Relaxed structures: Sb2Te3 on HfNBr

In the stack, the two sheets are strained by up to about 3% to share a cell.

The stack (Br8Hf8N8Sb6Te9), relaxed in r2SCAN+rVV10:
39
Lattice="7.2953 0 0 -3.6476 6.3179 0 0 0 31.5359" pbc="T T F"
Br 1.824 1.053 7.029
Br 5.471 1.053 7.029
Br 0 4.212 7.029
Br 3.648 4.212 7.029
Hf 0 0 8.987
Hf 3.648 0 8.987
Hf -1.823 3.159 8.987
Hf 1.824 3.159 8.987
N 0.001 2.106 9.404
N 3.648 2.106 9.405
N -1.824 5.264 9.405
N 1.823 5.265 9.405
N -0.001 0.001 11.121
N 3.647 -0.001 11.122
N -1.822 3.158 11.121
N 1.823 3.16 11.121
Hf 0 2.106 11.539
Hf 3.648 2.106 11.537
Hf -1.824 5.265 11.538
Hf 1.824 5.265 11.539
Br 5.467 1.047 13.502
Br 1.817 1.059 13.496
Br 0.002 4.213 13.509
Br 3.657 4.21 13.488
Te 2.749 0.163 17.13
Te -0.902 2.281 17.127
Te 2.731 4.384 17.137
Sb 0.31 4.382 18.85
Sb 0.31 0.171 18.853
Sb 3.959 2.275 18.852
Te 5.175 0.171 20.845
Te 1.527 2.274 20.846
Te -2.124 4.382 20.846
Sb 2.741 0.17 22.84
Sb -0.906 2.277 22.841
Sb 2.742 4.382 22.84
Te 0.31 0.17 24.559
Te 3.957 2.276 24.559
Te 0.31 4.382 24.56
